Relaxed crystal structures

CsNaPtP2 (Cmcm), relaxed in r2SCAN+rVV10:
{"group": "Cmcm", "cell": {"a": 6.646, "b": 12.4, "c": 6.041}, "sites": [["Cs", "4c", 0, 0.4021, 0.25], ["Na", "4c", 0, 0.7912, 0.25], ["Pt", "4a", 0, 0, 0], ["P", "8g", 0.1641, 0.1222, 0.25]]}

Cs3P7 (R3c), relaxed in r2SCAN+rVV10:
{"group": "R3c", "cell": {"a": 12.272, "c": 15.816}, "sites": [["Cs", "18b", 0.3795, 0.0896, 0.072], ["P", "6a", 0, 0, 0.098], ["P", "18b", 0.1364, 0.1758, 0.0358], ["P", "18b", 0.0936, 0.1162, -0.0925]]}

Cs3P11 (R32), relaxed in r2SCAN+rVV10:
{"group": "R32", "cell": {"a": 14.611, "c": 7.951}, "sites": [["Cs", "9e", 0.1964, 0, 0.5], ["P", "6c", 0, 0, 0.2285], ["P", "18f", 0.1592, 0.1078, 0.1119], ["P", "9d", 0.2032, 0, 0]]}

Na3P7 (R3c), relaxed in r2SCAN+rVV10:
{"group": "R3c", "cell": {"a": 10.9, "c": 13.487}, "sites": [["Na", "18b", 0.3449, 0.0845, 0.072], ["P", "6a", 0, 0, 0.1171], ["P", "18b", 0.1434, 0.2005, 0.0429], ["P", "18b", 0.0965, 0.1347, -0.1079]]}

Cs2NaP7 (Cc), relaxed in r2SCAN+rVV10:
{"group": "Cc", "cell": {"a": 10.849, "b": 12.948, "c": 14.214, "beta": 140.96}, "sites": [["Na", "4a", 0.3705, 0.146, 0.175], ["Cs", "4a", 0.4484, 0.1101, 0.5125], ["Cs", "4a", 0.0505, 0.6772, -0.0364], ["P", "4a", -0.0188, -0.0237, 0.8612], ["P", "4a", 0.9511, 0.1395, 0.8858], ["P", "4a", 0.737, 0.9034, 0.7913], ["P", "4a", 0.2266, 0.9316, 0.0974], ["P", "4a", 0.9285, 0.1174, 0.0219], ["P", "4a", 0.7851, 0.9607, -0.0415], ["P", "4a", 0.1127, 0.9744, 0.1638]]}

Cs3P7 (R32), relaxed in r2SCAN+rVV10:
{"group": "R32", "cell": {"a": 12.42, "c": 15.192}, "sites": [["Cs", "9e", 0.2844, 0, 0.5], ["Cs", "9d", 0.7725, 0, 0], ["P", "6c", 0, 0, 0.8398], ["P", "18f", 0.149, 0.1645, 0.7762], ["P", "18f", 0.1017, 0.1099, 0.6425]]}

CsP (P212121), relaxed in r2SCAN+rVV10:
{"group": "P2_12_12_1", "cell": {"a": 7.006, "b": 6.192, "c": 12.552}, "sites": [["Cs", "4a", 0.4007, 0.9069, 0.0302], ["Cs", "4a", 0.1205, 0.6368, 0.3378], ["P", "4a", 0.3479, 0.1409, 0.2757], ["P", "4a", 0.4382, 0.4045, 0.1604]]}
